Relaxed crystal structures

Zn3PI2Br (Pm), relaxed in r2SCAN+rVV10:
{"group": "Pm", "cell": {"a": 6.813, "b": 4.067, "c": 7.034, "beta": 90.21}, "sites": [["Zn", "1a", 0, 0, 0], ["Zn", "1a", 0.458, 0, 0.7277], ["Zn", "1b", 0.0316, 0.5, 0.5773], ["P", "1a", 0.1242, 0, 0.6985], ["I", "1a", 0.6214, 0, 0.0617], ["I", "1b", 0.6259, 0.5, 0.5343], ["Br", "1b", 0.1134, 0.5, 0.2024]]}

MgZn4O5 (I4/m), relaxed in r2SCAN+rVV10:
{"group": "I4/m", "cell": {"a": 6.713, "c": 4.241}, "sites": [["Mg", "2a", 0, 0, 0], ["Zn", "8h", 0.1997, 0.4021, 0], ["O", "2b", 0, 0, 0.5], ["O", "8h", 0.2969, 0.0978, 0]]}
